Relaxed crystal structures

ZnIn2Se4 (R3m), relaxed in r2SCAN+rVV10:
{"group": "R3m", "cell": {"a": 4.037, "c": 38.808}, "sites": [["Zn", "3a", 0, 0, 0], ["In", "3a", 0, 0, 0.2303], ["In", "3a", 0, 0, 0.4565], ["Se", "3a", 0, 0, 0.3495], ["Se", "3a", 0, 0, 0.0929], ["Se", "3a", 0, 0, 0.5226], ["Se", "3a", 0, 0, 0.9318]]}

HgIn2S4 (R3m), relaxed in r2SCAN+rVV10:
{"group": "R3m", "cell": {"a": 4.003, "c": 37.152}, "sites": [["Hg", "3a", 0, 0, 0], ["In", "3a", 0, 0, 0.2267], ["In", "3a", 0, 0, 0.4542], ["S", "3a", 0, 0, 0.3562], ["S", "3a", 0, 0, 0.0959], ["S", "3a", 0, 0, 0.5205], ["S", "3a", 0, 0, 0.926]]}

ZnAl2S4 (R3m), relaxed in r2SCAN+rVV10:
{"group": "R3m", "cell": {"a": 3.651, "c": 35.225}, "sites": [["Zn", "3a", 0, 0, 0], ["Al", "3a", 0, 0, 0.2293], ["Al", "3a", 0, 0, 0.4594], ["S", "3a", 0, 0, 0.3539], ["S", "3a", 0, 0, 0.1016], ["S", "3a", 0, 0, 0.523], ["S", "3a", 0, 0, 0.9281]]}

ZnIn2S4 (P3m1), relaxed in r2SCAN+rVV10:
{"group": "P3m1", "cell": {"a": 3.876, "c": 12.095}, "sites": [["Zn", "1c", "2/3", "1/3", 0.7154], ["In", "1a", 0, 0, 0.4018], ["In", "1b", "1/3", "2/3", 0.0736], ["S", "1b", "1/3", "2/3", 0.7589], ["S", "1a", 0, 0, -0.0132], ["S", "1b", "1/3", "2/3", 0.2758], ["S", "1c", "2/3", "1/3", 0.5058]]}

Tl2ZnS4 (P21/m), relaxed in r2SCAN+rVV10:
{"group": "P2_1/m", "cell": {"a": 6.835, "b": 3.931, "c": 12.495, "beta": 89.49}, "sites": [["Tl", "2e", 0.2536, 0.25, 0.4942], ["Zn", "2e", 0.5802, 0.25, 0.8057], ["Tl", "2e", 0.0952, 0.75, 0.8229], ["S", "2e", 0.5797, 0.25, 0.6185], ["S", "2e", 0.0856, 0.75, 0.6132], ["S", "2e", 0.8903, 0.25, 0.8853], ["S", "2e", 0.4455, 0.75, 0.8745]]}
